Relaxed structures from a DFT study of In on Si's site at the C core of the basal 90° Shockley partial in SiC (P63mc)

They can include metastable forms and reference structures, such as a clean host or a free molecule. Learned potentials proposed many of the starting structures, and made any amorphous part.

The defect in the dipole's cell (C448InSi447, charge -1), relaxed in r2SCAN:
896
Lattice="19.5527 -20.1928 -1.5565 17.7566 20.1928 1.5522 0 0 12.3107" pbc="T T T"
C 8.89 -5.508 -0.065
C 17.569 -17.965 -0.014
Si 19.361 -17.343 -0.01
C 19.45 -15.449 -0.01
Si 15.937 -14.795 -0.01
Si 21.242 -14.824 -0.01
C 15.969 -12.905 -0.011
C 21.281 -12.919 -0.012
Si 14.205 -12.276 -0.011
Si 19.512 -12.288 -0.011
Si 24.849 -12.295 -0.022
C 14.204 -10.403 -0.013
C 19.519 -10.395 -0.011
C 24.86 -10.383 -0.013
Si 12.429 -9.792 -0.014
Si 17.742 -9.766 -0.011
Si 28.433 -9.754 -0.015
Si 23.081 -9.749 -0.011
C 12.412 -7.92 -0.02
C 17.72 -7.873 -0.011
C 23.073 -7.838 -0.009
C 28.442 -7.823 -0.008
Si 8.883 -7.355 -0.036
Si 14.172 -7.285 -0.013
Si 19.489 -7.24 -0.01
Si 24.857 -7.195 -0.008
Si 30.235 -7.202 -0.017
C 14.132 -5.409 -0.011
C 19.437 -5.35 -0.008
C 24.828 -5.282 -0.003
C 30.26 -5.284 -0.02
Si 10.647 -4.892 -0.022
Si 5.41 -4.811 -0.021
Si 15.876 -4.75 -0.008
Si 21.201 -4.705 -0.009
Si 32.081 -4.688 -0.011
Si 26.618 -4.615 0.032
C 10.66 -3.065 -0.014
C 5.491 -2.927 -0.018
C 15.779 -2.86 -0.002
C 21.087 -2.81 -0.012
C 32.161 -2.782 -0.016
Si 13.994 -2.257 0
Si 3.79 -2.237 0.012
Si 19.267 -2.197 -0.006
Si 24.642 -2.114 0.012
Si 30.374 -2.106 -0.028
C 13.8 -0.372 0.021
C 19.06 -0.313 -0.004
C 36.004 -0.304 -0.007
C 26.563 -2.681 0.092
C 4.051 -0.347 0.074
Si 5.935 0.248 0.129
Si 12.009 0.227 0.059
Si 27.168 0.538 0.371
Si 9.431 0.178 1.155
C 9.106 2.018 1.206
C 8.075 -3.027 1.357
Si 25.078 0.535 1.404
C 20.214 -17.981 1.534
Si 22.023 -17.365 1.538
C 22.114 -15.465 1.531
C 16.803 -15.433 1.528
Si 18.583 -14.809 1.528
Si 23.922 -14.849 1.525
C 13.325 -12.883 1.528
C 18.621 -12.912 1.528
C 23.954 -12.93 1.523
Si 16.856 -12.282 1.527
Si 22.18 -12.294 1.527
C 11.549 -10.413 1.526
C 16.859 -10.398 1.527
C 22.188 -10.39 1.528
C 27.54 -10.397 1.524
Si 9.772 -9.809 1.523
Si 15.084 -9.777 1.527
Si 20.408 -9.761 1.528
Si 25.76 -9.748 1.526
C 9.765 -7.946 1.51
C 15.063 -7.895 1.525
C 20.39 -7.86 1.529
C 25.761 -7.824 1.53
Si 11.53 -7.327 1.525
Si 16.824 -7.257 1.528
Si 22.166 -7.222 1.53
Si 27.549 -7.183 1.535
C 6.258 -5.457 1.515
C 11.511 -5.468 1.528
C 16.774 -5.372 1.531
C 22.118 -5.327 1.531
C 27.556 -5.263 1.547
Si 8.031 -4.874 1.455
Si 13.244 -4.79 1.527
Si 18.527 -4.726 1.531
Si 23.892 -4.673 1.534
Si 29.384 -4.653 1.533
C 2.883 -2.878 1.539
C 13.175 -2.903 1.538
C 18.415 -2.833 1.533
C 23.775 -2.779 1.536
C 29.453 -2.756 1.534
Si 6.376 -2.351 1.527
Si 11.403 -2.316 1.52
Si 16.612 -2.217 1.54
Si 21.939 -2.174 1.533
Si 33.116 -2.173 1.527
C 1.332 -0.32 1.549
C 21.694 -0.292 1.53
C 33.356 -0.28 1.501
Si 19.895 0.329 1.54
Si 35.157 0.336 1.524
Si 29.924 0.395 1.525
C 3.303 2.193 1.534
C 14.393 2.177 1.549
C 19.728 2.221 1.541
Si 10.783 2.74 1.478
Si 5.132 2.785 1.545
Si 16.158 2.821 1.545
Si 21.47 2.865 1.54
Si 31.854 2.894 1.544
C 5.246 4.7 1.54
C 10.688 4.658 1.533
C 16.072 4.713 1.542
C 21.398 4.75 1.545
C 31.918 4.779 1.543
Si 12.467 5.312 1.539
Si 7.057 5.351 1.515
Si 17.839 5.355 1.542
Si 28.425 5.458 1.548
C 12.448 7.229 1.539
C 7.065 7.272 1.51
C 17.8 7.251 1.543
C 23.119 7.282 1.547
C 28.425 7.321 1.543
Si 10.66 7.868 1.538
Si 16.014 7.87 1.543
Si 21.342 7.887 1.544
Si 26.65 7.915 1.548
C 10.662 9.786 1.539
C 16.008 9.765 1.544
C 21.329 9.764 1.542
C 26.643 9.774 1.538
Si 14.229 10.403 1.544
Si 19.558 10.396 1.543
Si 24.867 10.382 1.54
C 24.866 12.248 1.534
C 14.252 12.31 1.547
C 19.572 12.286 1.544
Si 16.04 12.93 1.547
Si 21.348 12.898 1.541
C 16.095 14.824 1.549
C 21.39 14.778 1.542
Si 17.891 15.449 1.549
Si 27.66 -2.091 1.608
C 11.172 -0.437 1.576
C 16.398 -0.332 1.557
Si 3.139 0.3 1.568
Si 14.575 0.284 1.581
C 30.08 2.289 1.559
C 24.91 2.387 1.551
Si 26.661 2.991 1.602
C 26.664 4.846 1.574
Si 23.147 5.404 1.551
C 18.001 17.345 1.554
Si 16.254 17.994 1.552
C 28.154 -0.238 1.738
C 6.744 -0.517 1.766
C 8.291 -0.516 2.463
Si 8.812 -2.348 2.9
In 7.91 2.718 2.896
Si 8.883 -7.341 3.043
C 8.88 -5.483 3.017
Si 10.619 -4.832 3.047
Si 24.682 -2.118 3.045
C 24.411 -0.236 3.001
C 30.817 -0.248 3.015
Si 22.555 0.36 3.049
C 7.959 4.882 3.043
C 17.565 -17.965 3.067
Si 19.357 -17.342 3.072
C 19.447 -15.448 3.069
Si 15.948 -14.782 3.068
Si 21.24 -14.823 3.068
C 15.975 -12.898 3.067
C 21.28 -12.918 3.066
Si 14.208 -12.278 3.068
Si 19.511 -12.288 3.067
Si 24.851 -12.296 3.064
C 14.206 -10.406 3.066
C 19.518 -10.395 3.068
C 24.861 -10.384 3.066
Si 12.432 -9.797 3.064
Si 17.741 -9.767 3.067
Si 23.082 -9.75 3.067
Si 28.433 -9.753 3.066
C 12.419 -7.93 3.058
C 17.719 -7.874 3.067
C 23.074 -7.839 3.068
C 28.442 -7.822 3.075
Si 14.174 -7.285 3.062
Si 19.488 -7.241 3.068
Si 24.858 -7.196 3.069
Si 30.235 -7.202 3.077
C 14.135 -5.41 3.063
C 19.435 -5.352 3.07
C 24.831 -5.285 3.07
C 30.262 -5.285 3.085
Si 5.41 -4.816 3.064
Si 15.875 -4.747 3.069
Si 21.199 -4.707 3.07
Si 32.088 -4.695 3.075
Si 26.621 -4.618 3.076
C 5.493 -2.941 3.072
C 10.58 -2.94 3.052
C 15.774 -2.855 3.076
C 21.081 -2.814 3.07
C 32.181 -2.801 3.079
C 26.571 -2.685 3.079
Si 3.774 -2.258 3.082
Si 13.981 -2.249 3.083
Si 19.264 -2.199 3.073
Si 30.412 -2.11 3.071
C 3.94 -0.378 3.113
C 13.703 -0.37 3.137
C 19.049 -0.315 3.072
C 35.993 -0.303 3.076
Si 0.496 0.32 3.094
Si 17.249 0.311 3.084
Si 32.56 0.361 3.053
C 5.828 2.066 3.081
C 11.666 2.114 3.083
C 17.076 2.204 3.081
C 22.356 2.247 3.081
C 32.705 2.255 3.077
C 27.525 2.377 3.148
Si 13.451 2.778 3.088
Si 18.827 2.843 3.078
Si 24.071 2.93 3.101
Si 34.48 2.87 3.077
Si 29.275 2.999 3.093
C 13.38 4.681 3.08
C 18.744 4.731 3.08
C 24.031 4.801 3.101
C 29.298 4.851 3.083
Si 9.76 5.32 3.07
Si 15.156 5.333 3.082
Si 20.501 5.374 3.082
Si 25.782 5.445 3.107
Si 31.069 5.436 3.082
C 9.78 7.249 3.077
C 15.125 7.239 3.082
C 20.465 7.262 3.082
C 25.77 7.31 3.091
Si 7.978 7.867 3.071
Si 13.333 7.86 3.082
Si 18.684 7.878 3.082
Si 23.994 7.903 3.086
Si 29.31 7.918 3.082
C 13.333 9.77 3.083
C 18.673 9.765 3.082
C 23.984 9.769 3.079
Si 11.554 10.425 3.082
Si 16.898 10.399 3.083
Si 22.211 10.39 3.081
C 11.569 12.35 3.086
C 16.919 12.297 3.085
C 22.217 12.269 3.08
Si 18.699 12.917 3.084
Si 23.991 12.869 3.073
Si 13.367 12.953 3.085
C 18.752 14.805 3.087
C 13.412 14.853 3.086
Si 20.538 15.425 3.083
Si 15.222 15.468 3.088
C 15.326 17.366 3.089
Si 18.908 17.978 3.094
Si 5.722 0.226 3.153
Si 11.816 0.217 3.179
Si 27.874 0.565 3.444
Si 8.364 0.219 4.318
C 8.06 -3.012 4.49
Si 29.967 0.541 4.473
C 20.208 -17.978 4.615
Si 22.012 -17.359 4.62
C 22.111 -15.462 4.608
C 16.8 -15.434 4.607
Si 18.581 -14.81 4.608
Si 23.918 -14.849 4.596
C 13.321 -12.89 4.607
C 18.621 -12.912 4.607
C 23.948 -12.933 4.601
Si 16.856 -12.281 4.607
Si 22.177 -12.294 4.604
C 11.549 -10.413 4.603
C 16.859 -10.398 4.607
C 22.189 -10.391 4.605
C 27.541 -10.394 4.605
Si 9.773 -9.81 4.598
Si 15.084 -9.775 4.605
Si 20.408 -9.76 4.606
Si 25.76 -9.747 4.605
C 9.766 -7.948 4.582
C 15.062 -7.893 4.603
C 20.392 -7.858 4.607
C 25.76 -7.823 4.609
Si 11.529 -7.325 4.587
Si 16.823 -7.256 4.606
Si 22.169 -7.22 4.608
Si 27.545 -7.175 4.614
C 6.258 -5.465 4.596
C 11.509 -5.464 4.579
C 16.772 -5.372 4.608
C 22.125 -5.323 4.609
C 27.534 -5.239 4.626
Si 8.022 -4.869 4.552
Si 13.249 -4.8 4.601
Si 18.526 -4.726 4.609
Si 23.903 -4.667 4.607
Si 29.339 -4.602 4.61
C 2.885 -2.874 4.625
C 13.186 -2.922 4.611
C 18.413 -2.834 4.612
C 23.809 -2.764 4.599
C 29.336 -2.628 4.606
Si 11.417 -2.369 4.626
Si 6.381 -2.294 4.607
Si 16.612 -2.217 4.615
Si 21.95 -2.172 4.602
Si 33.126 -2.174 4.61
C 1.345 -0.321 4.644
C 16.409 -0.332 4.622
C 21.695 -0.292 4.579
C 33.356 -0.282 4.608
Si 14.596 0.286 4.638
Si 19.894 0.328 4.601
Si 35.154 0.337 4.619
Si 25.118 0.387 4.6
C 14.404 2.179 4.622
C 19.724 2.22 4.616
C 24.958 2.285 4.632
C 30.138 2.391 4.622
Si 10.682 2.667 4.616
Si 5.15 2.774 4.635
Si 16.163 2.824 4.619
Si 21.464 2.865 4.617
Si 31.888 2.937 4.618
C 10.657 4.623 4.611
C 5.252 4.692 4.619
C 16.075 4.714 4.619
C 21.395 4.751 4.621
C 26.662 4.833 4.649
C 31.938 4.808 4.619
Si 7.064 5.339 4.596
Si 12.448 5.293 4.617
Si 17.841 5.356 4.62
Si 23.141 5.417 4.627
Si 28.425 5.447 4.631
C 12.44 7.219 4.62
C 7.069 7.265 4.626
C 17.802 7.252 4.621
C 23.115 7.29 4.624
C 28.425 7.314 4.623
Si 10.658 7.869 4.617
Si 16.014 7.87 4.62
Si 21.34 7.89 4.622
Si 26.651 7.913 4.626
C 10.661 9.787 4.624
C 16.008 9.766 4.621
C 21.328 9.766 4.62
C 26.643 9.772 4.615
Si 14.229 10.405 4.622
Si 19.557 10.396 4.621
Si 24.869 10.384 4.617
C 14.251 12.313 4.624
C 19.571 12.286 4.622
C 24.868 12.253 4.611
Si 16.04 12.93 4.624
Si 21.347 12.898 4.62
C 16.094 14.825 4.626
C 21.388 14.777 4.621
Si 17.891 15.45 4.627
C 18 17.347 4.633
Si 16.25 17.994 4.63
Si 27.379 -2.063 4.674
C 6.598 -0.403 4.685
Si 3.163 0.296 4.669
C 8.899 2.006 4.654
C 3.316 2.188 4.655
Si 26.668 2.973 4.676
C 11.027 -0.545 4.84
C 26.893 -0.231 4.799
C 9.485 -0.595 5.529
Si 8.98 -2.404 5.97
C 17.568 -17.964 6.145
C 19.449 -15.447 6.148
Si 15.937 -14.795 6.145
Si 21.241 -14.822 6.147
C 15.968 -12.905 6.144
C 21.28 -12.918 6.145
Si 14.205 -12.276 6.144
Si 19.511 -12.287 6.145
Si 24.853 -12.309 6.138
C 14.204 -10.403 6.143
C 19.519 -10.394 6.145
C 24.865 -10.394 6.143
Si 12.429 -9.792 6.141
Si 17.742 -9.765 6.144
Si 23.084 -9.754 6.144
Si 28.435 -9.754 6.143
C 12.412 -7.92 6.135
C 17.72 -7.873 6.145
C 23.075 -7.842 6.146
C 28.443 -7.824 6.149
Si 8.883 -7.356 6.119
Si 14.171 -7.284 6.142
Si 19.489 -7.24 6.146
Si 24.858 -7.195 6.148
Si 30.235 -7.202 6.14
C 8.891 -5.509 6.09
C 14.131 -5.408 6.145
C 19.437 -5.35 6.147
C 30.26 -5.284 6.136
Si 10.648 -4.896 6.135
Si 5.41 -4.812 6.133
Si 15.875 -4.749 6.148
Si 21.201 -4.705 6.147
Si 32.081 -4.688 6.145
C 10.661 -3.071 6.146
C 5.49 -2.928 6.134
C 21.087 -2.81 6.144
C 32.161 -2.782 6.14
Si 19.267 -2.197 6.149
Si 30.374 -2.106 6.127
C 24.234 -0.26 6.103
C 30.639 -0.215 6.08
Si 22.49 0.351 6.129
Si 32.493 0.371 6.126
Si 7.975 2.713 6.1
C 7.958 4.652 6.128
Si 9.759 5.284 6.142
Si 19.358 -17.341 6.151
C 24.829 -5.282 6.153
Si 26.618 -4.615 6.187
C 15.776 -2.858 6.155
C 26.563 -2.681 6.247
Si 13.99 -2.255 6.156
Si 3.79 -2.238 6.165
Si 24.642 -2.114 6.167
C 13.79 -0.369 6.181
C 4.049 -0.347 6.225
C 19.059 -0.312 6.151
C 36.003 -0.304 6.152
Si 11.993 0.23 6.226
Si 0.491 0.323 6.171
Si 17.244 0.311 6.164
C 6.094 2.141 6.18
C 11.715 2.122 6.152
C 17.074 2.203 6.161
C 22.348 2.246 6.151
C 32.692 2.257 6.156
C 27.513 2.354 6.227
Si 13.474 2.793 6.157
Si 18.828 2.841 6.158
Si 24.066 2.934 6.154
Si 29.266 2.947 6.176
Si 34.475 2.868 6.16
C 13.388 4.689 6.156
C 18.744 4.729 6.159
C 24.028 4.803 6.159
C 29.292 4.82 6.169
Si 15.161 5.338 6.157
Si 20.502 5.373 6.16
Si 25.782 5.442 6.181
Si 31.062 5.425 6.16
C 9.759 7.221 6.152
C 15.127 7.241 6.159
C 20.465 7.262 6.16
C 25.769 7.309 6.167
Si 7.976 7.879 6.154
Si 13.335 7.859 6.157
Si 18.684 7.878 6.16
Si 23.994 7.903 6.163
Si 29.31 7.919 6.159
C 13.335 9.768 6.16
C 18.673 9.765 6.16
C 23.984 9.768 6.157
Si 11.557 10.42 6.162
Si 16.898 10.399 6.161
Si 22.211 10.39 6.158
C 11.576 12.338 6.165
C 16.918 12.297 6.162
C 22.217 12.268 6.157
Si 18.699 12.918 6.162
Si 23.991 12.865 6.152
Si 13.37 12.95 6.165
C 13.417 14.85 6.168
C 18.752 14.806 6.164
Si 20.538 15.427 6.164
Si 15.225 15.466 6.167
C 15.332 17.364 6.17
Si 18.909 17.978 6.176
Si 5.933 0.247 6.272
Si 27.168 0.538 6.526
Si 9.406 0.2 7.357
C 8.072 -3.037 7.516
Si 8.03 -4.882 7.611
Si 25.078 0.535 7.559
C 8.971 2.096 7.591
C 20.223 -17.979 7.689
Si 22.037 -17.362 7.693
C 22.116 -15.464 7.686
C 16.801 -15.432 7.683
Si 23.921 -14.852 7.679
Si 18.581 -14.807 7.684
C 13.325 -12.883 7.683
C 18.62 -12.911 7.683
C 23.951 -12.936 7.679
Si 16.855 -12.281 7.682
Si 22.178 -12.295 7.682
C 11.549 -10.413 7.681
C 16.858 -10.398 7.682
C 22.19 -10.392 7.683
C 27.541 -10.403 7.68
Si 9.772 -9.809 7.678
Si 15.084 -9.777 7.682
Si 20.408 -9.761 7.684
Si 25.761 -9.753 7.682
C 9.765 -7.947 7.665
C 15.063 -7.895 7.68
C 20.391 -7.861 7.685
C 25.762 -7.828 7.686
Si 11.53 -7.329 7.681
Si 16.824 -7.257 7.683
Si 22.167 -7.225 7.685
Si 27.549 -7.184 7.691
C 6.256 -5.46 7.67
C 11.511 -5.471 7.684
C 16.774 -5.372 7.686
C 22.119 -5.329 7.687
C 27.556 -5.263 7.703
Si 13.242 -4.789 7.683
Si 18.527 -4.726 7.686
Si 23.892 -4.674 7.689
Si 29.384 -4.653 7.689
C 2.887 -2.872 7.697
C 13.171 -2.9 7.695
C 18.415 -2.833 7.688
C 23.776 -2.779 7.691
C 29.453 -2.756 7.689
Si 6.374 -2.359 7.679
Si 11.397 -2.314 7.679
Si 16.612 -2.217 7.695
Si 21.939 -2.174 7.688
Si 33.115 -2.173 7.683
C 11.161 -0.426 7.747
C 1.341 -0.317 7.707
C 16.398 -0.332 7.711
C 21.695 -0.292 7.685
C 33.355 -0.28 7.657
Si 3.151 0.304 7.723
Si 14.576 0.285 7.735
Si 19.896 0.329 7.694
Si 35.156 0.337 7.681
Si 29.923 0.395 7.68
C 3.345 2.195 7.708
C 14.397 2.177 7.706
C 19.73 2.221 7.695
C 30.079 2.289 7.714
C 24.91 2.387 7.707
Si 5.182 2.796 7.696
Si 10.757 2.754 7.672
Si 16.161 2.821 7.701
Si 21.471 2.865 7.694
Si 31.853 2.894 7.7
C 5.247 4.7 7.693
C 10.691 4.661 7.687
C 16.073 4.713 7.697
C 21.398 4.75 7.7
C 26.664 4.846 7.729
C 31.918 4.78 7.699
Si 7.06 5.308 7.663
Si 12.47 5.314 7.694
Si 17.84 5.355 7.698
Si 23.148 5.404 7.706
Si 28.425 5.458 7.703
C 7.077 7.236 7.686
C 12.446 7.228 7.697
C 17.801 7.251 7.699
C 23.12 7.282 7.702
C 28.425 7.321 7.698
Si 10.654 7.855 7.693
Si 16.014 7.87 7.699
Si 21.342 7.887 7.699
Si 26.65 7.915 7.703
C 10.66 9.778 7.699
C 16.009 9.765 7.7
C 21.33 9.764 7.697
C 26.643 9.774 7.693
Si 14.23 10.402 7.7
Si 19.558 10.396 7.698
Si 24.867 10.382 7.695
C 24.866 12.248 7.689
C 14.252 12.31 7.703
C 19.572 12.286 7.7
Si 16.041 12.93 7.702
Si 21.348 12.898 7.697
C 16.095 14.824 7.705
C 21.39 14.778 7.699
Si 17.891 15.449 7.705
C 18.001 17.345 7.712
Si 16.254 17.994 7.709
Si 27.66 -2.091 7.763
Si 26.661 2.991 7.757
C 6.744 -0.526 7.912
C 28.153 -0.238 7.893
C 8.276 -0.537 8.623
Si 8.807 -2.362 9.058
Si 7.946 2.715 9.117
C 17.563 -17.964 9.219
Si 19.355 -17.34 9.222
C 19.447 -15.447 9.222
Si 15.947 -14.782 9.223
Si 21.239 -14.821 9.222
C 15.975 -12.897 9.223
C 21.278 -12.918 9.22
Si 14.208 -12.278 9.224
Si 19.51 -12.287 9.222
Si 24.855 -12.312 9.216
C 14.206 -10.406 9.222
C 19.518 -10.395 9.223
C 24.867 -10.396 9.22
Si 12.432 -9.797 9.219
Si 17.741 -9.767 9.222
Si 23.085 -9.755 9.222
Si 28.435 -9.754 9.22
C 12.419 -7.931 9.214
C 17.719 -7.874 9.222
C 23.076 -7.842 9.224
C 28.443 -7.823 9.229
Si 8.883 -7.344 9.199
Si 14.174 -7.285 9.217
Si 19.489 -7.242 9.223
Si 24.859 -7.197 9.224
Si 30.236 -7.202 9.231
C 8.88 -5.487 9.173
C 14.135 -5.41 9.218
C 19.435 -5.352 9.225
C 24.831 -5.286 9.225
C 30.262 -5.285 9.24
Si 5.41 -4.818 9.219
Si 10.618 -4.835 9.203
Si 15.875 -4.747 9.224
Si 21.199 -4.707 9.225
Si 32.087 -4.695 9.23
Si 26.621 -4.618 9.232
C 5.495 -2.942 9.227
C 10.576 -2.943 9.209
C 15.775 -2.855 9.231
C 21.081 -2.815 9.225
C 32.18 -2.8 9.235
C 26.571 -2.685 9.234
Si 3.786 -2.247 9.236
Si 13.983 -2.249 9.238
Si 19.265 -2.199 9.228
Si 24.682 -2.118 9.2
Si 30.411 -2.11 9.226
C 19.051 -0.315 9.226
C 35.996 -0.302 9.231
C 24.411 -0.236 9.156
C 30.816 -0.248 9.171
Si 0.501 0.322 9.25
Si 17.253 0.311 9.238
Si 22.555 0.361 9.204
Si 32.559 0.361 9.208
C 6.064 2.131 9.222
C 11.675 2.117 9.239
C 17.083 2.204 9.234
C 22.356 2.247 9.236
C 32.702 2.256 9.232
Si 13.462 2.78 9.243
Si 18.832 2.844 9.232
Si 34.476 2.871 9.233
Si 29.274 2.999 9.249
C 7.954 4.643 9.184
C 13.383 4.681 9.236
C 18.745 4.731 9.235
C 29.298 4.851 9.238
Si 9.76 5.275 9.222
Si 15.159 5.334 9.237
Si 20.503 5.374 9.237
Si 31.068 5.436 9.237
C 9.759 7.21 9.232
C 15.125 7.239 9.237
C 20.465 7.262 9.238
C 25.77 7.31 9.246
Si 7.978 7.863 9.227
Si 13.333 7.86 9.238
Si 18.685 7.878 9.237
Si 23.994 7.903 9.241
Si 29.31 7.918 9.237
C 13.334 9.769 9.239
C 18.674 9.765 9.237
C 23.983 9.768 9.235
Si 11.554 10.421 9.238
Si 16.899 10.399 9.238
Si 22.211 10.39 9.236
C 11.57 12.347 9.241
C 16.92 12.298 9.24
C 22.217 12.268 9.235
Si 18.7 12.918 9.239
Si 23.99 12.867 9.228
Si 13.367 12.952 9.24
C 18.754 14.807 9.242
C 13.411 14.853 9.241
Si 20.54 15.428 9.24
Si 15.222 15.468 9.243
C 15.325 17.366 9.245
C 13.71 -0.368 9.292
C 3.971 -0.35 9.267
Si 5.769 0.241 9.302
Si 11.829 0.216 9.338
C 27.524 2.377 9.304
Si 24.071 2.93 9.256
C 24.031 4.801 9.256
Si 25.782 5.445 9.262
Si 18.911 17.98 9.25
Si 27.874 0.565 9.599
Si 8.347 0.208 10.439
C 8.054 -3.02 10.645
Si 29.967 0.541 10.628
C 8.798 2.073 10.624
C 9.766 -7.949 10.738
Si 11.529 -7.326 10.743
C 11.51 -5.464 10.735
Si 8.019 -4.874 10.708
C 21.695 -0.292 10.734
C 20.209 -17.978 10.756
Si 22.014 -17.36 10.758
C 22.112 -15.462 10.758
C 16.8 -15.434 10.762
Si 23.92 -14.85 10.758
Si 18.582 -14.81 10.763
C 13.321 -12.89 10.762
C 18.621 -12.912 10.762
C 23.949 -12.934 10.753
Si 16.856 -12.281 10.763
Si 22.177 -12.295 10.758
C 11.549 -10.413 10.758
C 16.859 -10.398 10.762
C 22.189 -10.391 10.761
C 27.541 -10.395 10.752
Si 9.773 -9.81 10.753
Si 15.084 -9.776 10.76
Si 20.409 -9.76 10.761
Si 25.761 -9.748 10.759
C 15.063 -7.893 10.758
C 20.392 -7.859 10.762
C 25.76 -7.823 10.763
Si 16.824 -7.257 10.761
Si 22.169 -7.221 10.762
Si 27.545 -7.175 10.769
C 6.256 -5.467 10.752
C 16.773 -5.372 10.763
C 22.125 -5.323 10.763
C 27.534 -5.239 10.781
Si 13.25 -4.801 10.756
Si 18.527 -4.726 10.764
Si 23.903 -4.667 10.762
Si 29.338 -4.602 10.765
C 2.89 -2.866 10.777
C 13.189 -2.924 10.765
C 18.415 -2.834 10.767
C 23.81 -2.764 10.754
C 29.336 -2.628 10.761
Si 11.422 -2.37 10.776
Si 6.378 -2.299 10.764
Si 16.615 -2.218 10.77
Si 21.95 -2.172 10.758
Si 33.126 -2.174 10.765
Si 27.379 -2.063 10.829
C 6.597 -0.405 10.846
C 1.356 -0.317 10.797
C 16.415 -0.333 10.776
C 33.356 -0.282 10.762
Si 3.179 0.299 10.824
Si 14.606 0.286 10.791
Si 19.894 0.328 10.756
Si 35.154 0.338 10.772
Si 25.118 0.388 10.755
C 3.359 2.19 10.79
C 14.422 2.179 10.769
C 19.725 2.22 10.771
C 24.957 2.285 10.788
C 30.137 2.391 10.777
Si 10.693 2.676 10.753
Si 5.203 2.781 10.788
Si 16.174 2.825 10.771
Si 21.464 2.865 10.772
Si 31.887 2.937 10.774
Si 26.667 2.973 10.831
C 10.658 4.617 10.768
C 5.255 4.689 10.774
C 16.079 4.715 10.774
C 21.395 4.751 10.776
C 26.662 4.833 10.805
C 31.938 4.809 10.775
Si 7.068 5.291 10.75
Si 12.454 5.292 10.773
Si 17.844 5.357 10.775
Si 23.141 5.417 10.782
Si 28.425 5.447 10.787
C 7.08 7.225 10.76
C 12.437 7.216 10.774
C 17.803 7.252 10.775
C 23.116 7.29 10.779
C 28.425 7.314 10.779
Si 10.652 7.855 10.773
Si 16.016 7.871 10.775
Si 21.34 7.89 10.777
Si 26.651 7.913 10.782
C 10.659 9.777 10.774
C 16.009 9.766 10.776
C 21.328 9.766 10.775
C 26.643 9.772 10.771
Si 14.231 10.405 10.777
Si 19.557 10.397 10.776
Si 24.868 10.383 10.772
C 14.252 12.313 10.779
C 19.571 12.286 10.778
C 24.867 12.252 10.767
Si 16.041 12.931 10.779
Si 21.347 12.898 10.775
C 16.095 14.825 10.781
C 21.388 14.777 10.777
Si 17.892 15.452 10.782
C 18.002 17.349 10.788
Si 16.252 17.995 10.786
C 11.042 -0.544 10.98
C 26.893 -0.231 10.955
C 9.496 -0.586 11.635
Si 8.98 -2.397 12.11
C 30.639 -0.215 12.235
Si 7.981 2.705 12.216
C 24.233 -0.26 12.259
Si 0.492 0.323 12.321
Si 17.245 0.311 12.32
Si 22.49 0.351 12.284
Si 32.493 0.371 12.28
C 6.096 2.141 12.345
C 11.746 2.119 12.273
C 17.075 2.203 12.317
C 22.347 2.246 12.307
C 32.692 2.257 12.311
Si 13.492 2.794 12.296
Si 18.829 2.841 12.314
Si 24.065 2.934 12.31
Si 29.266 2.947 12.332
Si 34.475 2.868 12.313
C 7.961 4.644 12.29
C 13.391 4.689 12.31
C 18.744 4.729 12.314
C 24.028 4.803 12.314
C 29.292 4.82 12.324
Si 9.759 5.28 12.306
Si 15.163 5.34 12.311
Si 20.502 5.373 12.316
Si 25.782 5.442 12.336
Si 31.062 5.425 12.316
C 9.759 7.218 12.311
C 15.128 7.242 12.313
C 20.465 7.262 12.316
C 25.769 7.308 12.322
Si 7.976 7.877 12.299
Si 13.335 7.859 12.311
Si 18.684 7.878 12.315
Si 23.994 7.903 12.318
Si 29.31 7.919 12.315
C 13.335 9.767 12.313
C 18.673 9.765 12.315
C 23.984 9.768 12.312
Si 11.557 10.42 12.313
Si 16.899 10.399 12.316
Si 22.211 10.389 12.314
C 11.576 12.338 12.317
C 16.919 12.298 12.318
C 22.217 12.267 12.313
Si 18.7 12.919 12.317
Si 23.991 12.864 12.307
Si 13.37 12.95 12.319
C 18.753 14.808 12.319
C 13.418 14.85 12.323
Si 20.54 15.431 12.318
Si 15.225 15.467 12.322
C 15.332 17.364 12.325
Si 18.913 17.981 12.33
C 27.513 2.354 12.383
